Relaxed structures: BeY3PS4

In BeY3PS4, one P atom in 4 was replaced by C, Si or Se. All runs used one cell of 36 atoms, in which the atoms and the lattice relaxed.

C substituting for P in BeY3PS4 (P-43m), 1 in 4, spin-polarized, relaxed in PBE (GPAW):
{"group": "I-43m", "cell": {"a": 11.689}, "sites": [["Be", "8c", 0.2494, 0.2494, 0.2494], ["C", "2a", 0, 0, 0], ["P", "6b", 0, 0, 0.5], ["S", "8c", 0.1485, 0.1485, 0.8515], ["S", "24g", 0.1479, 0.1479, 0.3497], ["Y", "12d", 0, 0.25, 0.5], ["Y", "12e", 0, 0, 0.2426]]}

Si substituting for P in BeY3PS4 (P-43m), 1 in 4, spin-polarized, relaxed in PBE (GPAW):
{"group": "I-43m", "cell": {"a": 11.76}, "sites": [["Be", "8c", 0.2487, 0.2487, 0.7512], ["P", "6b", 0, 0, 0.5], ["S", "8c", 0.1466, 0.1466, 0.8534], ["S", "24g", 0.1472, 0.3497, 0.6503], ["Si", "2a", 0, 0, 0], ["Y", "12d", 0, 0.25, 0.5], ["Y", "12e", 0, 0, 0.2542]]}

Se substituting for P in BeY3PS4 (P-43m), 1 in 4, relaxed in PBE (GPAW):
{"group": "I-43m", "cell": {"a": 11.77}, "sites": [["Be", "8c", 0.2495, 0.2495, 0.7505], ["P", "6b", 0, 0, 0.5], ["S", "8c", 0.1486, 0.1486, 0.8514], ["S", "24g", 0.148, 0.3506, 0.6494], ["Se", "2a", 0, 0, 0], ["Y", "12d", 0, 0.25, 0.5], ["Y", "12e", 0, 0, 0.2571]]}
